Relaxed surfaces of KBa3CdAsS3 (R3m)

Miller indices refer to the conventional cell with roughly a = 4.6 Å, c = 47.5 Å. A slab's termination, or an adsorbate's site, needn't be the most stable one. Unless it was free, the lattice is the bulk crystal's, which may come from another functional.

A (0001) slab (1 As, 3 Ba, 1 Cd, 1 K and 3 S atoms), relaxed in r2SCAN with the first 3 atoms held:
9
Lattice="4.5622 0 0 -2.2811 3.951 0 0 0 29.2462" pbc="T T F"
S 0 0 13.242
Ba 0 2.634 14.905
S 2.281 1.317 16.944
K 0 0 8.031
S 0 2.634 9.523
Ba 2.281 1.317 11.303
Ba 0 0 18.698
As 0 2.634 20.924
Cd 2.281 1.317 21.423

A (10-17) slab (3 As, 9 Ba, 3 Cd, 3 K and 9 S atoms), relaxed in r2SCAN with the first 9 atoms held:
27
Lattice="4.5622 0 0 -2.2811 18.9391 0 0 0 25.3609" pbc="T T F"
K 2.281 15.192 11.351
S 0 17.26 11.707
Ba 0 0.418 12.046
S 2.281 2.843 12.202
Ba 0 4.936 12.543
S 2.281 7.359 12.701
Ba 0 9.451 13.043
As 2.281 12.129 13.058
Cd 0 13.127 14.01
K 0 13.339 7.905
S 2.281 15.353 8.291
Ba 0 17.449 8.609
S 0 0.926 8.909
Ba 2.281 3.017 9.1
S 0 5.417 9.402
Ba 2.281 7.509 9.52
As 0 10.138 9.668
Cd 2.281 11.095 10.502
K 0 17.309 14.778
S 0 0.375 15.287
Ba 2.281 2.427 15.39
S 0 4.835 15.704
Ba 2.281 6.886 15.853
S 0 9.321 16.217
Ba 2.281 11.326 16.397
As 0 14.088 16.555
Cd 2.281 15.14 16.779

A (1 0 -1 10) slab (4 As, 12 Ba, 4 Cd, 4 K and 12 S atoms), relaxed in r2SCAN with the first 18 atoms held:
36
Lattice="4.5622 0 0 0 21.1458 0 0 0 25.9936" pbc="T T F"
As 2.281 11.602 10.991
S 2.281 6.837 11.417
Ba 0 8.957 11.413
S 2.281 2.3 11.662
Ba 0 4.421 11.657
Cd 0 12.742 11.767
K 0 16.806 11.898
S 2.281 18.904 11.911
Ba 0 21.028 11.904
As 0 14.062 14.082
S 0 9.298 14.508
Ba 2.281 11.418 14.504
Ba 2.281 6.882 14.748
S 0 4.761 14.753
Cd 2.281 15.202 14.858
S 0 0.219 15.003
Ba 2.281 2.343 14.995
K 2.281 19.267 14.989
As 0 9.001 8.049
Ba 2.281 6.405 8.275
S 0 4.32 8.477
Ba 2.281 1.94 8.585
K 2.281 14.408 8.603
Cd 2.281 10.11 8.688
S 0 20.957 8.721
Ba 2.281 18.583 8.831
S 0 16.418 8.869
As 2.281 16.441 17.266
Cd 0 17.614 17.364
Ba 0 13.806 17.515
S 2.281 11.766 17.632
Ba 0 9.355 17.702
Ba 0 4.89 17.947
S 2.281 7.299 17.854
K 0 0.778 18.108
S 2.281 2.864 18.104
